Relaxed structures from a DFT study of interstitial N in Al2O3 (R-3c)

They can include metastable forms, forms that only their symmetry keeps from distorting, and reference structures, such as a clean host or a free molecule. Many lattices were held, and may come from another functional. Learned potentials proposed many of the starting structures, and made any amorphous part.

A supercell with the defect (32 Al, 1 N and 48 O atoms, charge -1), relaxed in r2SCAN:
81
Lattice="4.7596 8.2438 0 9.5191 0 0 4.7596 -2.7479 -8.6642" pbc="T T T"
Al 9.522 -0.009 -8.427
Al 14.283 0.008 -8.408
Al 11.893 4.114 -8.433
Al 16.66 4.122 -8.431
O 5.697 -1.375 -7.571
O 10.475 -1.364 -7.604
O 7.873 -0.108 -7.574
O 12.634 -0.101 -7.567
O 10.246 1.482 -7.579
O 15.004 1.5 -7.59
O 8.057 2.745 -7.567
O 12.814 2.746 -7.586
O 10.252 4.006 -7.57
O 15.01 3.977 -7.571
O 12.625 5.588 -7.619
O 17.41 5.606 -7.576
Al 14.299 5.469 -6.807
Al 7.129 1.375 -6.724
Al 11.901 1.377 -6.737
Al 9.539 5.501 -6.729
Al 11.914 -1.383 -6.272
Al 14.277 2.742 -6.253
Al 7.17 -1.352 -6.223
Al 9.513 2.749 -6.249
O 8.917 -1.577 -5.618
O 6.333 0.167 -5.486
O 4.041 -1.484 -5.412
O 11.185 0.108 -5.43
O 8.594 1.378 -5.407
O 13.339 1.38 -5.42
O 11.165 2.634 -5.417
O 6.414 2.659 -5.405
O 8.809 4.246 -5.412
O 13.548 4.204 -5.414
O 11.002 5.508 -5.397
O 15.774 5.479 -5.434
Al 4.75 0.016 -4.571
Al 9.541 -0.045 -4.648
Al 11.905 4.107 -4.556
Al 7.151 4.153 -4.57
Al 11.891 1.368 -4.086
Al 7.101 1.45 -4.056
Al 9.524 5.509 -4.079
Al 14.266 5.501 -4.121
O 7.995 -0.674 -3.958
O 3.288 -0.001 -3.25
O 5.414 1.296 -3.267
O 10.257 1.267 -3.26
O 7.867 2.951 -3.257
O 15.014 6.983 -3.263
O 12.609 2.833 -3.239
O 5.673 4.139 -3.249
O 10.428 4.119 -3.247
O 12.638 5.283 -3.215
O 7.866 5.418 -3.25
O 10.229 6.996 -3.23
N 7.892 0.318 -2.846
Al 9.508 2.742 -2.408
Al 4.741 2.764 -2.408
Al 7.125 6.885 -2.412
Al 11.911 6.865 -2.43
Al 4.76 0.004 -1.913
Al 9.5 0.029 -1.891
Al 7.139 4.139 -1.933
Al 11.895 4.111 -1.92
O 1.638 -0.111 -1.084
O 4.021 1.49 -1.075
O 6.223 2.75 -1.098
O 10.982 2.751 -1.072
O 4.031 3.995 -1.067
O 8.789 4.027 -1.084
O 6.401 5.607 -1.079
O 11.169 5.601 -1.088
O 13.362 6.839 -1.056
O 8.581 6.866 -1.085
O 8.82 1.538 -1.007
O 6.316 -0.133 -0.948
Al 2.376 1.368 -0.224
Al 7.135 1.369 -0.244
Al 4.755 5.484 -0.229
Al 9.518 5.499 -0.246

A supercell with the defect (32 Al, 1 N and 48 O atoms, charge -1), relaxed in HSE06:
81
Lattice="4.7596 8.2438 0 9.5191 0 0 4.7596 -2.7479 -8.6642" pbc="T T T"
Al 9.521 -0.009 -8.426
Al 14.283 0.008 -8.408
Al 11.892 4.114 -8.432
Al 16.661 4.122 -8.429
O 5.697 -1.375 -7.57
O 10.476 -1.364 -7.605
O 7.872 -0.108 -7.573
O 12.634 -0.101 -7.567
O 10.246 1.483 -7.579
O 15.003 1.5 -7.588
O 8.057 2.745 -7.566
O 12.814 2.746 -7.585
O 10.251 4.006 -7.57
O 15.01 3.977 -7.571
O 12.623 5.588 -7.62
O 17.41 5.606 -7.575
Al 14.299 5.469 -6.81
Al 7.13 1.374 -6.724
Al 11.901 1.377 -6.738
Al 9.54 5.502 -6.73
Al 11.915 -1.384 -6.271
Al 14.277 2.742 -6.251
Al 7.171 -1.351 -6.219
Al 9.513 2.749 -6.247
O 8.917 -1.579 -5.621
O 6.336 0.166 -5.482
O 4.041 -1.484 -5.412
O 11.187 0.108 -5.432
O 8.594 1.378 -5.408
O 13.34 1.38 -5.419
O 11.165 2.634 -5.417
O 6.414 2.659 -5.403
O 8.809 4.246 -5.412
O 13.548 4.203 -5.413
O 11.002 5.508 -5.397
O 15.775 5.479 -5.434
Al 9.545 -0.045 -4.654
Al 4.75 0.015 -4.571
Al 11.905 4.107 -4.558
Al 7.151 4.155 -4.57
Al 11.891 1.369 -4.084
Al 7.099 1.453 -4.053
Al 9.524 5.509 -4.078
Al 14.265 5.503 -4.121
O 8.007 -0.67 -3.954
O 3.289 -0.001 -3.25
O 5.413 1.297 -3.265
O 10.256 1.267 -3.262
O 7.867 2.951 -3.255
O 15.016 6.983 -3.264
O 12.608 2.834 -3.239
O 5.673 4.14 -3.249
O 10.428 4.119 -3.247
O 12.636 5.283 -3.215
O 7.866 5.418 -3.249
O 10.229 6.996 -3.231
N 7.892 0.303 -2.859
Al 9.508 2.741 -2.409
Al 4.741 2.766 -2.408
Al 7.124 6.885 -2.413
Al 11.908 6.862 -2.427
Al 4.76 0.005 -1.911
Al 9.497 0.029 -1.892
Al 7.139 4.14 -1.931
Al 11.894 4.11 -1.919
O 1.636 -0.111 -1.084
O 4.02 1.491 -1.074
O 6.222 2.751 -1.097
O 10.981 2.75 -1.072
O 4.031 3.995 -1.067
O 8.789 4.028 -1.083
O 6.401 5.608 -1.078
O 11.168 5.601 -1.087
O 13.361 6.838 -1.056
O 8.581 6.867 -1.085
O 8.818 1.538 -1.009
O 6.317 -0.133 -0.949
Al 2.375 1.367 -0.224
Al 7.134 1.37 -0.246
Al 4.755 5.485 -0.23
Al 9.518 5.499 -0.247

A supercell with the defect (32 Al, 1 N and 48 O atoms, charge -1), relaxed in PBEsol:
81
Lattice="4.7596 8.2438 0 9.5191 0 0 4.7596 -2.7479 -8.6642" pbc="T T T"
Al 9.522 -0.01 -8.425
Al 14.284 0.008 -8.406
Al 11.892 4.115 -8.429
Al 16.662 4.12 -8.426
O 5.699 -1.373 -7.569
O 10.477 -1.365 -7.606
O 7.872 -0.107 -7.574
O 12.634 -0.103 -7.57
O 10.245 1.483 -7.578
O 15.003 1.502 -7.591
O 8.059 2.745 -7.566
O 12.816 2.746 -7.586
O 10.252 4.005 -7.569
O 15.012 3.973 -7.571
O 12.624 5.591 -7.615
O 17.41 5.606 -7.577
Al 14.301 5.467 -6.811
Al 7.129 1.377 -6.728
Al 11.901 1.377 -6.74
Al 9.541 5.503 -6.73
Al 11.913 -1.383 -6.271
Al 14.276 2.742 -6.25
Al 7.174 -1.347 -6.211
Al 9.513 2.75 -6.245
O 8.924 -1.571 -5.621
O 6.33 0.172 -5.487
O 4.041 -1.485 -5.412
O 11.189 0.11 -5.431
O 8.591 1.38 -5.407
O 13.339 1.38 -5.419
O 11.167 2.634 -5.417
O 6.414 2.661 -5.407
O 8.81 4.248 -5.411
O 13.548 4.209 -5.415
O 11.001 5.51 -5.394
O 15.771 5.48 -5.436
Al 4.748 0.014 -4.572
Al 9.544 -0.037 -4.647
Al 11.905 4.108 -4.558
Al 7.149 4.155 -4.571
Al 7.099 1.449 -4.059
Al 11.893 1.369 -4.086
Al 9.524 5.508 -4.076
Al 14.262 5.509 -4.12
O 7.993 -0.679 -3.967
O 5.412 1.296 -3.268
O 10.257 1.265 -3.264
O 7.866 2.95 -3.258
O 15.014 6.987 -3.261
O 3.29 -0.001 -3.25
O 12.608 2.835 -3.239
O 5.673 4.143 -3.25
O 10.429 4.117 -3.246
O 12.637 5.284 -3.211
O 7.865 5.417 -3.249
O 10.227 6.996 -3.23
N 7.891 0.31 -2.852
Al 9.506 2.737 -2.412
Al 4.742 2.767 -2.41
Al 7.126 6.885 -2.411
Al 11.906 6.862 -2.421
Al 4.759 0.005 -1.912
Al 9.501 0.023 -1.892
Al 7.139 4.139 -1.931
Al 11.893 4.107 -1.917
O 1.639 -0.113 -1.082
O 4.021 1.491 -1.074
O 6.221 2.749 -1.099
O 10.979 2.747 -1.072
O 4.031 3.994 -1.065
O 8.789 4.023 -1.084
O 6.402 5.608 -1.078
O 11.169 5.6 -1.086
O 13.362 6.838 -1.055
O 8.58 6.867 -1.084
O 8.82 1.533 -1.012
O 6.316 -0.139 -0.948
Al 7.137 1.367 -0.251
Al 2.376 1.368 -0.222
Al 4.756 5.483 -0.23
Al 9.518 5.498 -0.249

A supercell with the defect (32 Al, 1 N and 48 O atoms, charge -1), relaxed in RPBE:
81
Lattice="4.7596 8.2438 0 9.5191 0 0 4.7596 -2.7479 -8.6642" pbc="T T T"
Al 9.522 -0.01 -8.425
Al 14.284 0.008 -8.405
Al 11.893 4.115 -8.43
Al 16.663 4.12 -8.425
O 5.695 -1.374 -7.569
O 10.474 -1.365 -7.607
O 7.874 -0.103 -7.575
O 12.636 -0.099 -7.569
O 10.248 1.479 -7.578
O 15.005 1.499 -7.592
O 8.056 2.745 -7.566
O 12.812 2.746 -7.585
O 10.254 4.008 -7.569
O 15.014 3.977 -7.57
O 12.626 5.587 -7.616
O 17.413 5.602 -7.577
Al 14.301 5.468 -6.812
Al 7.129 1.377 -6.729
Al 11.901 1.377 -6.739
Al 9.541 5.502 -6.73
Al 11.913 -1.382 -6.271
Al 14.276 2.742 -6.25
Al 7.173 -1.347 -6.214
Al 9.513 2.75 -6.246
O 8.924 -1.567 -5.623
O 6.325 0.169 -5.492
O 4.038 -1.482 -5.412
O 11.185 0.107 -5.429
O 8.595 1.379 -5.406
O 13.342 1.38 -5.42
O 11.164 2.638 -5.417
O 6.413 2.663 -5.407
O 8.808 4.244 -5.412
O 13.546 4.206 -5.415
O 11.006 5.51 -5.395
O 15.776 5.48 -5.435
Al 4.748 0.014 -4.572
Al 9.542 -0.037 -4.644
Al 11.905 4.108 -4.557
Al 7.15 4.154 -4.572
Al 7.101 1.446 -4.06
Al 11.892 1.368 -4.086
Al 9.524 5.508 -4.076
Al 14.263 5.507 -4.121
O 7.982 -0.678 -3.967
O 3.285 -0.001 -3.25
O 5.415 1.297 -3.269
O 10.258 1.268 -3.263
O 7.87 2.947 -3.259
O 5.67 4.142 -3.25
O 15.013 6.983 -3.261
O 12.61 2.831 -3.239
O 10.426 4.118 -3.246
O 12.641 5.286 -3.21
O 7.867 5.421 -3.25
O 10.228 6.992 -3.229
N 7.89 0.319 -2.842
Al 9.507 2.737 -2.411
Al 4.743 2.766 -2.41
Al 7.125 6.884 -2.412
Al 11.907 6.864 -2.42
Al 4.759 0.005 -1.913
Al 9.501 0.023 -1.892
Al 7.14 4.139 -1.932
Al 11.895 4.108 -1.917
O 1.637 -0.109 -1.083
O 4.019 1.487 -1.075
O 6.227 2.748 -1.1
O 10.984 2.748 -1.072
O 4.03 3.997 -1.065
O 8.787 4.027 -1.084
O 6.4 5.604 -1.079
O 11.168 5.597 -1.086
O 13.366 6.838 -1.056
O 8.584 6.866 -1.085
O 8.821 1.531 -1.008
O 6.312 -0.137 -0.948
Al 7.137 1.367 -0.251
Al 2.376 1.368 -0.223
Al 4.757 5.483 -0.23
Al 9.518 5.498 -0.249
